Relaxed structures: amorphous SiO2/HfO2 with an oxide layer of 50% Ag and 50% Ta

Each slab has the added oxide between SiO2 below and HfO2 above. Learned potentials melted, quenched and relaxed it. DFT then relaxed only its middle, for up to 12 steps.

A slab (Ag4Hf24O108Si24Ta4), relaxed in r2SCAN:
164
Lattice="10.5 0 0 0 10.5 0 0 0 29" pbc="T T F"
O 3.106 8.949 5.138
O 0.48 10.253 5.168
O 5.95 8.423 5.29
O 4.925 0.256 5.619
O 8.492 9.428 5.726
Si 4.584 9.181 5.816
O 8.967 1.576 5.868
Si 1.683 9.349 5.862
Si 9.61 0.079 6.046
O 7.892 6.78 5.965
Si 7.364 8.308 6.134
O 0.907 7.991 6.255
O 6.48 2.259 6.382
O 8.209 4.13 6.558
O 10.202 5.732 6.677
Si 5.309 1.259 6.823
Si 8.014 2.541 6.79
Si 8.597 5.654 6.908
O 3.987 2.076 7.192
O 2.145 10.183 7.173
Si 0.682 6.831 7.333
O 4.511 8.769 7.41
O 10.131 0.107 7.603
O 2.105 6.207 7.705
O 7.072 8.589 7.717
O 5.833 0.377 8.086
Si 1.116 0.447 8.167
O 1.533 2.036 8.152
O 8.243 2.182 8.362
Si 3.064 2.583 8.39
Si 5.747 9.278 8.356
O 3.358 4.165 8.457
O 8.265 6.064 8.458
O 0.012 7.313 8.738
Si 2.675 5.5 9.025
O 6.858 4.146 9.295
Si 8.148 3.15 9.617
O 1.585 0.081 9.688
O 3.604 1.769 9.713
O 9.539 3.982 9.659
Si 7.24 5.729 9.716
O 5.864 6.561 9.74
O 1.491 4.844 9.917
O 3.382 6.583 9.935
O 5.898 9.145 9.952
Si 9.813 7.533 10.19
O 8.153 7.746 10.444
Si 0.091 4.707 10.647
Si 2.744 0.756 10.662
O 8.336 10.243 10.662
O 0.011 8.854 10.783
Si 4.681 6.37 10.862
Si 7.215 9.102 10.892
O 7.751 2.626 11.08
O 10.116 6.198 11.068
O 4.779 4.77 11.288
O 7.47 5.31 11.327
O 10.242 1.099 11.396
O 3.476 10.094 11.483
Si 9.721 10.084 11.497
O 2.152 1.83 11.769
Ta 6.323 3.786 11.808
O 0.26 3.731 11.929
O 4.572 7.381 12.087
Si 0.646 2.177 12.166
O 5.683 1.881 12.307
O 6.712 9.471 12.393
O 9.677 9.527 13.034
Hf 3.675 8.897 13.092
Ta 6.342 0.632 13.473
O 6.225 4.141 13.605
O 0.413 1.954 13.746
O 1.772 9.371 13.692
O 8.218 1.052 13.827
O 4.863 10.106 14.098
Si 9.537 1.602 14.638
Ta 0.16 8.998 14.587
Ag 8.999 5.235 14.715
O 3.713 7.476 14.793
O 9.021 7.566 14.77
Ag 2.086 3.132 14.92
O 5.955 1.822 15.058
O 1.133 7.39 15.147
O 9.135 2.98 15.318
Ta 5.654 3.631 15.436
O 10.226 0.327 15.475
O 3.875 4.255 15.648
Ag 5.647 7.957 15.664
Si 2.547 7.645 15.916
O 6.961 4.828 15.98
Si 8.649 7.968 16.299
O 7.415 9.054 16.382
O 2.712 9.187 16.44
Ag 0.085 3.796 16.63
O 10.063 8.758 16.63
O 2.526 6.683 17.286
O 8.365 6.812 17.424
O 5.431 3.418 17.486
O 1.719 1.144 17.703
O 8.688 1.151 17.744
O 1.823 3.957 17.754
Hf 3.61 4.773 17.799
O 5.276 6.109 17.779
Hf 10.448 10.488 17.845
O 5.204 0.523 17.873
O 8.797 4.038 18.003
Hf 7.053 4.834 18.049
Hf 3.217 10.248 18.083
Hf 7.167 10.273 18.117
O 1.346 9.233 18.747
O 9.005 9.351 18.841
O 3.738 8.602 19.126
O 6.684 8.604 19.119
Hf 1.858 7.401 19.232
Hf 5.266 2.149 19.288
Hf 1.691 2.524 19.319
Hf 8.866 2.539 19.356
O 3.662 3.44 19.356
Hf 5.218 7.31 19.361
Hf 8.672 7.503 19.353
O 6.891 3.409 19.542
O 0.011 6.673 19.623
O -0.001 0.995 19.689
O 3.435 6.076 19.726
O 3.449 0.939 19.79
O 6.98 0.889 19.807
O 0.066 3.497 19.791
O 7.083 6.139 19.762
O 1.75 2.087 21.429
O 5.251 2.087 21.433
O 8.751 2.088 21.433
O 1.752 7.339 21.439
O 5.251 7.335 21.436
O 8.755 7.339 21.435
O 1.755 4.812 21.628
O 5.253 4.808 21.63
O 8.754 4.812 21.633
O 1.754 10.06 21.631
O 5.255 10.058 21.627
O 8.753 10.06 21.629
Hf 0.003 0.675 21.914
Hf 3.505 0.673 21.913
Hf 7.005 0.675 21.916
Hf 0.004 5.927 21.92
Hf 3.504 5.926 21.918
Hf 7.004 5.924 21.918
Hf 1.754 3.337 23.015
Hf 5.253 3.336 23.019
Hf 8.754 3.337 23.019
Hf 1.753 8.589 23.023
Hf 5.253 8.588 23.02
Hf 8.753 8.588 23.02
O 0.003 2.042 23.386
O 3.503 2.041 23.384
O 7.004 2.041 23.39
O 0.006 4.482 23.443
O 3.503 4.483 23.443
O 7.002 4.482 23.445
O 0.002 7.293 23.394
O 3.505 7.292 23.392
O 7.004 7.292 23.389
O 0.003 9.736 23.443
O 3.505 9.734 23.444
O 7.002 9.733 23.444

A slab (Ag4Hf24O108Si24Ta4), relaxed in r2SCAN:
164
Lattice="10.5 0 0 0 10.5 0 0 0 29" pbc="T T F"
O 5.563 3.87 5.106
O 8.309 4.967 5.12
O 2.836 3.386 5.34
O 0.028 6.51 5.379
O 0.514 9.245 5.495
O 0.252 3.848 5.603
O 1.137 1.319 5.798
Si 7.028 4.199 5.808
Si 9.777 5.136 5.842
O 6.629 0.207 6
O 9.182 0.542 6.019
O 7.637 2.713 6.016
Si 4.324 3.213 5.982
O 4.456 1.588 6.111
Si 1.472 2.885 6.076
Si 0.607 7.782 6.21
O 4.326 9.26 6.159
Si 0.201 0.11 6.331
Si 7.81 1.194 6.516
O 2.194 7.564 6.528
Si 5.103 0.162 6.552
O 6.644 5.121 7.103
Si 3.623 8.075 7.098
O 4.559 6.758 7.312
O 4.365 4.037 7.404
O 9.522 5.233 7.429
O 10.154 7.907 7.533
O 1.792 2.909 7.668
Si 5.218 5.362 7.871
O 0.399 10.289 7.952
O 7.838 1.337 8.117
O 5.194 0.178 8.16
O 3.38 8.829 8.524
Si 10.381 8.952 8.765
Si 9.514 4.798 8.978
Si 1.742 3.353 9.195
O 8.232 3.824 9.168
Si 4.436 9.755 9.306
Si 8.065 2.221 9.434
O 0.252 3.888 9.435
O 5.507 5.515 9.437
O 2.681 4.61 9.664
O 9.124 9.339 9.704
O 0.886 8.128 9.756
O 5.67 8.878 9.879
O 9.625 6.099 9.951
O 9.403 1.659 10.165
O 2.112 2.136 10.199
O 6.806 2.121 10.475
O 3.561 10.211 10.602
Si 0.223 7.01 10.759
Si 5.594 5.652 11.043
Si 2.637 5.09 11.23
Si 9.055 9.26 11.334
O 1.409 6.14 11.433
Si 6.061 8.622 11.41
O 6.571 4.515 11.617
O 4.069 5.717 11.6
O 6.197 7.036 11.614
O 7.506 9.226 11.735
Si 9.633 1.651 11.78
Si 2.113 2.25 11.837
O 9.855 7.922 11.803
Si 6.961 2.961 11.882
O 9.578 0.057 12.139
O 2.494 3.791 12.192
O 0.58 2.085 12.311
O 8.52 2.711 12.323
Si 3.583 10.141 12.267
O 5.071 9.42 12.423
O 3.119 1.194 12.537
O 5.974 2.49 13.032
O 2.686 9.248 13.304
Ag 7.217 9.661 14.126
O 0.649 7.477 14.245
O 7.957 7.491 14.244
O 7.861 1.236 14.64
O 3.567 6.763 14.647
Ag 5.838 6.998 14.589
O 5.131 0.336 14.773
Ta 6.008 2.186 14.938
Ta 2.364 8.094 14.905
Ag 3.907 4.766 15.075
Ta 9.511 7.943 15.11
O 4.3 2.79 15.354
O 9.761 9.715 15.696
O 6.874 3.485 16.006
O 3.535 9.077 16.198
Hf 8.745 0.907 16.346
O 10.214 2.221 16.506
Ta 5.092 10.208 16.544
O 6.474 8.833 16.573
O 1.506 7.882 16.667
O 6.483 1.171 16.806
O 9.373 7.227 16.778
Ag 2.919 2.948 17.339
O 4.083 0.863 17.681
Hf 6.673 3.106 18.011
O 1.254 4.373 18.048
O 8.508 9.903 18.041
O 4.95 4.094 18.12
O 8.335 4.458 18.122
O 1.275 9.966 18.147
O 8.407 1.939 18.194
Hf 10.057 3.288 18.17
Hf 10.227 8.55 18.193
Hf 2.827 8.483 18.26
Hf 6.908 8.45 18.529
O 4.895 9.18 18.492
O 3.394 6.626 18.842
O 6.337 6.653 19.131
O 1.054 7.475 19.21
O 8.705 7.527 19.221
O 6.343 1.615 19.527
O 10.354 1.909 19.648
Hf 4.803 5.343 19.603
Hf 1.525 5.561 19.618
Hf 4.629 0.532 19.659
Hf 8.366 0.602 19.732
Hf 8.205 5.662 19.728
Hf 1.383 0.607 19.802
O 3.032 1.678 19.891
O 10.09 4.756 20.09
O 2.982 9.561 20.131
O 6.641 4.353 20.193
O 6.822 9.65 20.156
O 10.04 9.793 20.152
O 3.081 4.477 20.272
O 1.337 0.355 21.827
O 4.841 0.352 21.826
O 8.34 0.356 21.827
O 1.346 5.605 21.84
O 4.844 5.604 21.84
O 8.347 5.61 21.846
O 1.341 3.078 22.031
O 4.844 3.077 22.029
O 8.343 3.082 22.035
O 1.345 8.325 22.024
O 4.843 8.323 22.024
O 8.344 8.328 22.032
Hf 3.093 4.193 22.32
Hf 6.593 4.196 22.325
Hf 10.094 4.196 22.328
Hf 3.094 9.442 22.306
Hf 6.592 9.441 22.31
Hf 10.095 9.444 22.308
Hf 1.34 1.603 23.415
Hf 4.841 1.603 23.413
Hf 8.34 1.603 23.416
Hf 1.347 6.859 23.422
Hf 4.844 6.857 23.423
Hf 8.346 6.86 23.428
O 3.091 0.31 23.778
O 6.59 0.309 23.783
O 10.088 0.309 23.784
O 10.091 2.75 23.849
O 3.091 2.751 23.844
O 6.59 2.751 23.848
O 3.096 5.562 23.795
O 6.594 5.562 23.8
O 10.101 5.563 23.803
O 3.095 8.007 23.843
O 6.592 8.005 23.844
O 10.098 8.006 23.842

A slab (Ag4Hf24O108Si24Ta4), relaxed in r2SCAN:
164
Lattice="10.5 0 0 0 10.5 0 0 0 29" pbc="T T F"
O 8.124 0.929 5.151
O 7.974 6.078 5.295
O 0.269 1.223 5.423
O 9.106 3.44 5.352
O 7.489 8.835 5.369
O 5.513 0.102 5.465
Si 9.298 1.867 5.79
Si 7.098 10.354 5.813
O 2.879 0.58 5.964
Si 7.268 7.373 6.049
O 4.642 2.486 6.056
Si 8.251 4.642 6.074
O 5.643 7.14 6.089
O 1.047 9.253 6.228
Si 1.318 0.357 6.344
Si 4.408 0.924 6.348
O 6.774 4.021 6.274
O 4.247 4.987 6.311
O 2.831 7.26 6.407
Si 5.257 3.793 6.743
Si 4.265 6.544 6.731
Si 1.547 7.996 7.134
O 7.22 0.104 7.425
O 9.171 1.807 7.41
O 0.276 7.023 7.417
O 9.016 5.047 7.463
O 8.074 7.434 7.482
O 4.71 0.629 7.938
O 1.049 0.831 7.881
Si 9.333 6.546 8.037
O 5.75 8.758 8.242
O 5.366 3.629 8.355
O 4.401 6.579 8.353
O 2.059 8.61 8.542
Si 6.03 10.327 8.479
Si 10.263 1.562 8.562
O 2.837 3.448 8.915
O 0.199 3.077 8.998
Si 5.144 7.668 9.239
Si 4.333 3.479 9.56
O 9.411 6.568 9.655
O 9.691 0.76 9.843
Si 1.505 3.385 9.881
O 6.49 0.025 10.001
O 6.292 7.008 10.132
Si 2.514 8.526 10.098
O 4.124 8.426 10.211
O 4.517 2.15 10.483
O 4.631 4.716 10.56
O 1.669 2.051 10.757
O 9.9 8.862 10.792
O 2.222 9.957 10.775
O 1.349 4.613 10.914
O 1.959 7.246 10.876
Si 9.457 7.33 11.08
Si 9.682 10.408 11.217
Si 1.891 0.753 11.632
Si 6.66 10.262 11.594
Si 6.512 7.259 11.709
O 8.084 7.246 11.907
O 8.238 10.496 11.955
Si 4.604 1.894 12.089
O 6.126 8.802 12.094
O 0.383 0.411 12.241
Si 4.771 4.843 12.165
Ta 1.624 5.942 12.311
O 10.337 6.707 12.271
O 5.799 0.869 12.353
O 5.847 6.016 12.511
O 3.165 1.211 12.585
O 3.359 5.301 12.723
O 4.98 3.331 12.775
O 2.068 7.51 13.603
O 0.989 4.923 13.914
Ag 9.949 8.156 14.096
Ag 1.958 2.797 14.354
O 5.517 0.773 14.975
O 4.114 6.44 14.976
Si 2.844 7.492 14.993
Ag 7.518 10.475 15.227
Ag 0.686 0.187 15.501
O 2.742 1.075 15.545
O 3.116 8.918 15.74
Hf 0.41 5.252 15.818
O 9.329 9.464 15.861
O 9.524 6.62 16.033
Ta 4.294 0.208 16.129
O 9.807 3.659 16.195
O 1.914 6.845 16.221
O 5.47 4.062 16.328
O 2.399 4.192 16.423
Ta 4.081 5.204 16.425
O 5.651 9.065 16.407
Hf 9.063 8.104 17.309
O 4.766 1.415 17.622
O 4.349 6.71 17.646
O 7.23 7.148 17.703
Hf 2.262 8.394 17.761
O 1.277 10.15 17.786
O 0.493 4.995 18.036
Hf 9.241 3.574 18.067
O 7.469 4.576 18.079
O 0.367 7.796 18.14
Ta 5.936 8.532 18.145
O 7.596 9.587 18.137
O 4.025 9.47 18.2
O 7.838 2.071 18.267
Hf 5.933 3.203 18.336
Hf 2.012 3.524 18.436
O 4.008 4.249 18.36
O 0.26 2.359 18.67
O 2.591 1.87 19.386
O 2.394 7.12 19.412
Hf 7.536 0.548 19.549
Hf 0.814 0.553 19.473
Hf 4.138 0.574 19.533
Hf 7.465 6 19.532
Hf 4.072 5.936 19.604
Hf 0.394 6.295 19.604
O 9.063 7.209 19.559
O 5.713 7.178 19.738
O 5.8 1.852 19.848
O 5.869 9.799 19.925
O 5.831 4.598 20.022
O 9.317 4.674 19.981
O 9.417 10.374 19.964
O 2.194 4.673 20.052
O 2.386 9.914 20.123
O 0.584 0.584 21.685
O 4.083 0.591 21.681
O 7.584 0.591 21.683
O 0.587 5.834 21.688
O 4.084 5.842 21.686
O 7.583 5.843 21.689
O 0.586 3.308 21.879
O 4.085 3.316 21.882
O 7.588 3.317 21.877
O 0.584 8.558 21.87
O 4.085 8.565 21.884
O 7.583 8.565 21.882
Hf 2.334 4.429 22.171
Hf 5.836 4.434 22.167
Hf 9.338 4.431 22.17
Hf 2.333 9.678 22.163
Hf 5.834 9.681 22.169
Hf 9.335 9.68 22.164
Hf 0.584 1.84 23.27
Hf 4.083 1.843 23.267
Hf 7.585 1.847 23.266
Hf 0.584 7.095 23.268
Hf 4.084 7.093 23.272
Hf 7.584 7.097 23.273
O 2.333 0.548 23.635
O 5.831 0.553 23.638
O 9.333 0.55 23.637
O 2.337 5.801 23.642
O 5.832 5.802 23.641
O 9.335 5.803 23.641
O 2.332 2.99 23.699
O 5.837 2.993 23.691
O 9.335 2.992 23.696
O 2.329 8.243 23.694
O 5.835 8.245 23.7
O 9.338 8.245 23.693

A slab (Ag4Hf24O108Si24Ta4), relaxed in r2SCAN:
164
Lattice="10.5 0 0 0 10.5 0 0 0 29" pbc="T T F"
O 7.371 4.934 5.295
O 4.651 5.591 5.267
O 1.428 1.684 5.543
O 9.384 2.866 5.537
O 2.756 3.813 5.503
O 6.246 7.569 5.482
O 9.777 0.232 5.807
Si 6.162 5.963 5.784
O 4.251 1.66 5.969
Si 10.389 1.69 6.111
O 6.855 2.518 6.147
Si 8.045 3.649 6.124
Si 3.29 5.213 6.086
O 2.093 6.323 6.098
O 6.211 10.37 6.108
Si 2.782 2.344 6.191
O 8.3 8.687 6.255
O 0.492 8.458 6.445
Si 6.706 8.83 6.428
Si 5.757 1.38 6.582
Si 9.676 9.382 6.691
Si 1.117 7.121 7.137
O 6.214 5.723 7.39
O 8.59 4.231 7.563
O 3.717 4.89 7.616
O 10.267 6.33 7.623
O 10.495 1.789 7.742
O 2.528 2.356 7.81
O 6.161 8.542 7.925
O 5.701 1.542 8.195
O 9.468 9.701 8.261
O 0.676 4.146 8.427
Si 9.78 4.975 8.389
Si 5.046 5.304 8.422
O 2.06 7.514 8.408
Si 1.121 2.605 8.584
O 5.392 3.958 9.288
Si 5.543 8.001 9.273
O 4.856 6.529 9.417
O 4.158 8.913 9.419
Si 5.675 2.375 9.581
Si 2.567 8.437 9.633
O 8.976 5.702 9.683
O 1.34 9.531 9.692
Si 10.188 9.565 9.731
O 6.977 7.797 10.032
O 1.193 2.152 10.123
O 7.103 2.281 10.343
Si 8.4 7.075 10.446
O 9.583 8.198 10.392
O 4.596 1.63 10.549
O 9.819 0.363 10.633
O 2.675 7.675 11.066
Si 0.027 1.726 11.18
O 9.463 2.969 11.181
Si 7.885 2.9 11.624
O 3.774 9.884 11.877
Si 4.491 0.834 11.966
O 7.131 4.27 12.039
O 7.959 6.684 11.966
Si 3.7 8.275 12.197
O 5.094 7.405 12.279
O 5.933 0.453 12.559
O 0.676 1.482 12.639
Ta 6.344 5.909 12.723
O 7.97 1.945 12.929
O 3.731 1.877 12.968
O 1.957 4.252 13.184
O 4.767 4.751 13.162
Ag 0.264 5.638 13.37
O 2.923 8.194 13.599
Si 6.977 0.921 13.709
Ta 3.465 3.566 13.803
O 0.073 9.65 13.767
Si 0.632 0.683 14.047
O 7.834 10.091 14.119
O 9.282 7.142 14.371
O 6.818 6.049 14.47
O 2.081 0.253 14.686
O 6.207 1.62 14.923
Ta 9.062 8.88 14.925
Ta 1.925 8.784 15.072
O 10.306 1.477 15.193
O 1.474 6.904 15.333
O 3.528 3.453 15.718
O 0.814 4.364 15.709
Ag 4.267 0.801 15.873
Ag 5.762 4.556 15.851
O 8.617 4.035 15.97
Hf 8.324 5.998 16.02
O 0.121 9.078 16.151
O 7.932 8.332 16.33
O 3.225 8.834 16.31
Si 0.979 5.803 16.393
Hf 10.225 2.926 16.562
Ag 6.918 2.283 16.845
O 10.065 6.218 17.05
O 2.093 5.584 17.573
O 7.433 6.135 17.724
O 4.97 4.856 17.843
O 1.453 2.745 17.931
Hf 3.269 3.871 17.85
O 5.297 7.814 17.915
O 5.215 10.288 17.917
O 8.609 10.414 17.881
O 1.825 10.465 17.894
Hf 10.466 9.362 18.182
O 9.419 2.586 18.342
Hf 7.082 8.806 18.295
Hf 3.553 8.917 18.348
O 1.459 8.059 18.597
O 9.131 8.079 18.897
O 3.716 2.25 18.992
O 6.797 2.227 19.045
Hf 1.866 1.256 19.303
Hf 5.377 6.249 19.303
Hf 8.532 1.228 19.393
Hf 8.563 6.19 19.443
Hf 5.285 1.054 19.453
Hf 1.801 6.316 19.516
O 3.604 7.393 19.674
O 0 0.198 19.806
O 3.25 4.861 19.811
O 6.918 7.545 19.838
O 10.46 5.404 19.884
O 3.441 10.328 19.919
O 6.951 10.258 19.916
O 6.969 5.013 20.002
O 1.698 1.015 21.567
O 5.193 1.014 21.561
O 8.701 1.017 21.559
O 1.698 6.264 21.564
O 5.196 6.264 21.563
O 8.699 6.267 21.561
O 1.696 3.742 21.757
O 5.194 3.743 21.752
O 8.695 3.745 21.754
O 1.699 8.99 21.755
O 5.195 8.993 21.759
O 8.698 8.996 21.755
Hf 3.445 4.862 22.048
Hf 6.945 4.862 22.047
Hf 10.445 4.861 22.047
Hf 6.946 10.11 22.046
Hf 10.449 10.113 22.048
Hf 3.446 10.111 22.052
Hf 1.696 2.277 23.149
Hf 5.194 2.276 23.142
Hf 8.696 2.275 23.142
Hf 1.696 7.526 23.146
Hf 5.196 7.525 23.147
Hf 8.697 7.528 23.143
O 3.447 0.988 23.521
O 6.947 0.987 23.512
O 10.446 0.987 23.518
O 3.446 6.237 23.519
O 6.948 6.237 23.515
O 10.447 6.238 23.515
O 3.446 3.429 23.575
O 6.943 3.426 23.568
O 10.444 3.428 23.572
O 3.445 8.678 23.579
O 6.947 8.678 23.572
O 10.447 8.68 23.573

A slab (Ag4Hf24O108Si24Ta4), relaxed in r2SCAN:
164
Lattice="10.5 0 0 0 10.5 0 0 0 29" pbc="T T F"
O 0.847 8.879 5.211
O 0.932 1.259 5.427
O 0.265 6.257 5.538
O 2.784 7.264 5.554
Si 1.23 7.497 5.982
O 1.045 3.868 6.132
Si 0.783 10.255 6.063
O 8.918 4.305 6.2
O 5.348 8.243 6.164
O 4.71 5.647 6.291
Si 10.377 4.962 6.445
Si 4.135 7.156 6.411
Si 1.398 2.364 6.556
O 9.794 10.191 6.659
O 8.168 1.87 6.782
O 4.761 0.127 6.948
O 2.973 2.084 6.858
O 6.418 3.913 6.979
O 2.071 10.156 7.081
Si 7.937 3.423 7.155
Si 5.804 9.42 7.232
O 7.31 9.97 7.164
Si 8.584 0.428 7.406
Si 3.33 0.616 7.487
Si 5.347 4.935 7.607
O 1.03 7.616 7.611
O 0.608 2.029 7.937
O 10.328 5.417 8.007
O 3.703 7.353 7.969
O 4.253 4.157 8.516
O 5.888 6.121 8.629
O 8.192 3.64 8.729
O 5.713 8.797 8.736
Si 0.256 6.779 8.776
O 9.165 0.664 8.928
Si 4.938 7.411 9.026
O 3.46 0.611 9.095
Si 10.485 1.529 9.351
O 9.449 7.47 9.535
O 1.342 6.339 9.923
Si 4.001 3.735 10.062
Ag 7.454 9.264 10.14
O 1.092 0.693 10.154
O 2.665 2.841 10.18
Si 8.785 3.755 10.226
O 10.021 2.731 10.298
Si 2.641 1.206 10.385
O 5.261 2.839 10.494
O 9.361 5.206 10.582
O 4.695 7.47 10.594
O 3.884 5.035 11.019
Si 9.167 6.748 11.025
O 7.647 3.459 11.308
O 6.787 0.979 11.488
Si 6.351 2.535 11.635
Si 1.303 6.353 11.559
Si 4.12 6.464 11.732
O 3.206 0.774 11.796
O 10.479 7.235 11.879
O 7.889 6.798 12.005
O 8.502 9.578 12.013
O 2.645 7.112 12.054
O 1.256 5.002 12.431
Ag 2.519 9.355 12.554
Si 7.553 0.155 12.69
O 4.984 6.449 13.046
O 5.874 2.859 13.125
O 10.457 2.948 13.232
O 8.402 1.271 13.53
O 9.429 5.36 13.543
Ag 10.098 9.257 13.493
Si 0.271 4.492 13.632
Si 8.101 6.266 13.587
O 6.338 10.07 13.628
Ag 2.077 1.288 13.72
O 6.894 5.298 14.104
Si 9.587 2.08 14.318
O 1.475 9.072 14.54
O 8.251 7.492 14.578
Hf 6.804 3.263 14.838
Ta 5.089 6.054 14.971
O 0.214 1.22 15.088
O 0.877 4.533 15.132
O 3.452 5.141 15.134
O 8.724 3.127 15.188
O 4.09 7.692 15.212
Ta 5.511 10.452 15.293
O 3.656 10.398 15.357
O 6.148 1.601 15.712
O 8.926 9.787 15.668
Ta 2.579 8.658 15.943
O 5.627 4.322 16.042
O 6.238 6.809 16.328
O 1.655 6.989 16.398
Ta 2.108 4.973 16.542
Hf 8.011 8.168 16.48
O 6.233 9.302 16.506
Hf 10.264 0.201 16.825
O 1.265 9.28 17.34
O 2.47 3.418 17.435
O 9.006 6.518 17.449
O 9.412 1.72 17.598
O 3.876 5.837 17.687
O 3.749 8.899 17.689
O 9.365 9.123 17.947
O 4.799 2.312 18.142
Hf 5.398 4.156 18.087
Hf 5.3 7.551 18.061
Hf 0.243 7.485 18.162
O 1.219 5.54 18.325
O 7.318 3.741 18.418
O 7.062 8.226 18.574
O 1.833 0.803 18.741
O 6.225 5.884 18.986
O 7.111 0.753 19.202
Hf 3.204 2.188 19.214
Hf 8.473 2.244 19.241
Hf 8.23 5.673 19.253
Hf 2.704 9.595 19.299
Hf 2.829 6.021 19.489
O 1.67 7.775 19.55
Hf 8.12 9.664 19.511
O 3.93 4.182 19.788
O 9.472 7.323 19.849
O 4.217 7.527 19.843
O 4.071 0.455 19.915
O 9.365 4.101 19.875
O 9.571 0.529 19.951
O 2.972 2.315 21.507
O 8.219 2.313 21.503
O 2.967 5.807 21.509
O 8.216 5.807 21.511
O 2.97 9.306 21.51
O 8.219 9.304 21.509
O 0.245 2.31 21.704
O 5.496 2.308 21.699
O 0.242 5.809 21.712
O 5.494 5.808 21.706
O 0.244 9.306 21.707
O 5.494 9.307 21.704
Hf 4.383 0.559 21.993
Hf 9.633 0.558 21.991
Hf 4.379 4.058 21.992
Hf 9.629 4.058 21.996
Hf 4.38 7.556 21.993
Hf 9.63 7.558 21.999
Hf 1.717 2.309 23.091
Hf 6.967 2.309 23.088
Hf 1.716 5.807 23.096
Hf 6.965 5.807 23.094
Hf 1.716 9.306 23.094
Hf 6.965 9.306 23.092
O 0.57 0.559 23.517
O 3.01 0.56 23.463
O 5.819 0.56 23.517
O 8.258 0.561 23.458
O 0.567 4.056 23.523
O 3.008 4.058 23.465
O 5.817 4.057 23.517
O 8.258 4.057 23.468
O 0.567 7.56 23.527
O 3.007 7.557 23.464
O 5.817 7.559 23.52
O 8.257 7.558 23.469
